Relaxed structures from a DFT study of N on C's site next to P on Si's site in SiC (P63mc)

They can include metastable forms and reference structures, such as a clean host or a free molecule. Learned potentials proposed many of the starting structures, and made any amorphous part.

A periodic cell (C79NPSi79), relaxed in r2SCAN:
160
Lattice="-6.1558 10.6621 0 7.6947 -2.6655 -10.0771 -12.3115 -5.3311 0" pbc="T T T"
Si -4.617 -7.992 -10.076
Si -3.076 -5.339 -10.074
Si 0.016 -5.327 -10.072
Si -4.622 -2.659 -10.074
Si -3.065 0.013 -10.07
Si 4.619 2.661 -10.076
Si -6.188 0.01 -10.046
Si -7.7 2.631 -10.046
P -5.218 2.32 -9.817
C -6.155 -5.329 -8.185
C -3.079 -5.328 -8.184
C -7.7 -2.674 -8.184
C -4.616 -2.667 -8.184
C -1.54 -2.665 -8.189
C 1.538 -2.669 -8.193
C 4.617 -2.66 -8.188
C -9.237 -0.002 -8.185
C -6.166 -0.036 -8.161
C -3.082 0.004 -8.188
C -0.002 0.002 -8.193
C 3.077 -0.003 -8.187
C -10.782 2.667 -8.185
C -7.729 2.674 -8.161
C -4.613 2.669 -8.153
C -1.546 2.68 -8.222
C 1.54 2.665 -8.189
C -6.156 5.325 -8.19
C -3.07 5.32 -8.221
C 0.001 5.334 -8.19
Si -4.619 -6.218 -7.553
Si -6.157 -3.554 -7.553
Si -3.08 -3.554 -7.556
Si -0.002 -3.555 -7.56
Si -1.539 -0.888 -7.559
Si 1.538 -0.889 -7.56
Si 4.619 -0.885 -7.551
Si -6.19 1.758 -7.58
Si -3.065 1.78 -7.569
Si -0.003 1.782 -7.573
Si 3.075 1.772 -7.555
Si -1.537 4.446 -7.564
Si 1.537 4.442 -7.556
Si -4.608 4.455 -7.569
Si -3.076 7.106 -7.573
Si -0.004 7.11 -7.557
Si -7.704 -0.902 -7.545
Si -4.624 -0.896 -7.548
Si -9.251 1.777 -7.546
Si -7.705 4.441 -7.548
C -9.238 -3.556 -5.66
C -6.156 -3.552 -5.654
C -3.079 -3.553 -5.66
C -10.778 -0.889 -5.661
C -7.704 -0.892 -5.653
C -4.617 -0.888 -5.655
C -1.54 -0.887 -5.666
C 1.539 -0.888 -5.665
C -12.315 1.778 -5.661
C -9.243 1.774 -5.653
C -6.171 1.77 -5.661
C -3.082 1.781 -5.675
C -0.007 1.78 -5.674
C -10.772 4.445 -5.655
C -7.696 4.444 -5.655
C -4.616 4.44 -5.675
C -1.541 4.444 -5.669
C -6.158 7.107 -5.668
C -3.078 7.105 -5.673
C -7.689 -6.215 -5.649
Si -9.234 -5.33 -5.033
Si -6.145 -5.324 -5.021
Si -7.699 -2.667 -5.036
Si -4.615 -2.663 -5.033
Si -1.538 -2.664 -5.041
Si -9.24 -0.002 -5.032
Si -6.162 0.001 -5.036
Si -3.078 0.003 -5.042
Si 0 0.003 -5.043
Si -10.776 2.665 -5.036
Si -7.698 2.661 -5.036
Si -4.629 2.66 -5.049
Si -1.542 2.669 -5.043
Si 1.535 2.665 -5.039
Si -9.232 5.334 -5.033
Si -6.155 5.33 -5.042
Si -3.078 5.33 -5.043
Si -0.002 5.332 -5.038
Si -4.618 7.994 -5.046
Si -1.539 7.996 -5.037
C -3.073 0.007 -3.153
C 0.004 0.003 -3.153
C -4.617 2.666 -3.156
C -1.538 2.668 -3.154
C -6.149 5.33 -3.154
C -3.076 5.332 -3.154
C -7.69 7.999 -3.153
C -4.617 7.994 -3.161
C -9.226 -5.33 -3.143
C -10.773 -2.667 -3.149
C -7.694 -2.668 -3.147
C -4.61 -2.661 -3.142
C -12.312 0.002 -3.148
C -9.236 -0.002 -3.144
C -6.156 -0.002 -3.145
C -13.846 2.671 -3.145
C -10.774 2.667 -3.147
C -7.698 2.666 -3.145
C -12.283 5.348 -3.108
C -9.227 5.335 -3.142
Si -10.769 -4.443 -2.509
Si -7.681 -4.442 -2.52
Si -12.31 -1.775 -2.517
Si -9.234 -1.78 -2.517
Si -6.153 -1.779 -2.522
Si -3.067 -1.767 -2.519
Si -13.85 0.89 -2.51
Si -10.774 0.89 -2.517
Si -7.695 0.888 -2.518
Si -4.615 0.89 -2.521
Si -1.534 0.893 -2.52
Si -15.395 3.55 -2.52
Si -12.304 3.565 -2.521
Si -9.234 3.557 -2.521
Si -6.154 3.553 -2.521
Si -3.077 3.555 -2.521
Si -10.733 6.243 -2.484
Si -7.681 6.223 -2.519
Si -4.612 6.219 -2.521
Si -6.151 8.887 -2.522
N -10.547 6.351 -0.717
C -10.776 -4.447 -0.616
C -12.305 -1.772 -0.622
C -9.224 -1.785 -0.622
C -6.133 -1.801 -0.628
C -13.856 0.885 -0.618
C -10.774 0.901 -0.622
C -7.694 0.888 -0.623
C -4.615 0.889 -0.626
C -1.535 0.897 -0.625
C -15.416 3.537 -0.638
C -12.312 3.532 -0.626
C -9.242 3.586 -0.627
C -6.153 3.554 -0.625
C -3.078 3.55 -0.624
C -13.869 6.232 -0.629
C -7.666 6.225 -0.625
C -4.611 6.215 -0.625
C -9.216 8.908 -0.625
C -6.153 8.89 -0.626
Si -13.846 -2.661 0
Si -9.235 0 0
Si -6.148 -0.006 -0.003
Si -3.07 0.013 -0.001
Si -7.695 2.675 -0.003
Si -4.615 2.664 0
Si -6.144 5.33 -0.001
Si -9.225 5.373 -0.033
Si -10.733 7.984 -0.033
Si -7.684 8.005 -0.003
Si -4.625 7.99 -0.001
